Relaxed structures from a DFT study of these cases:
- bulk wurtzite GaN; stress-free
- bulk rock-salt TaN; stress-free
- a shorted capacitor of wurtzite GaN (0001) between Ta-ended TaN(111) electrodes; 8 cation planes thick, rock-salt TaN strained to fit the film, single domain

They can include metastable forms, forms that only their symmetry keeps from distorting, and reference structures, such as a clean host or a free molecule. Many lattices were held, and may come from another functional. Learned potentials proposed many of the starting structures, and made any amorphous part.

A periodic stack of film and electrode (8 Ga, 11 N and 4 Ta atoms), relaxed in r2SCAN+rVV10 with its third lattice vector free:
23
Lattice="3.1813 0 0 -1.5906 2.7551 0 1.575 -0.9863 30.9788" pbc="T T T"
N 3.171 -0.006 1.947
Ga 1.579 0.913 2.58
N 1.577 0.912 4.536
Ga 3.167 -0.006 5.169
N 3.165 -0.006 7.123
Ga 1.574 0.913 7.754
N 1.575 0.909 9.708
Ga 3.165 -0.009 10.339
N 3.173 -0.017 12.293
Ga 1.583 0.901 12.924
N 1.589 0.897 14.88
Ga 3.18 -0.021 15.532
Ga 3.203 -0.063 17.983
N 3.193 -0.068 19.9
Ta 1.597 0.847 20.979
N 0.019 1.775 22.183
Ta 3.208 -0.05 23.299
N 1.594 0.844 24.66
Ta 0.001 1.766 25.921
N 3.178 -0.076 27.113
Ta 1.574 0.837 28.255
N 1.578 0.837 30.346
Ga 3.168 1.756 30.962
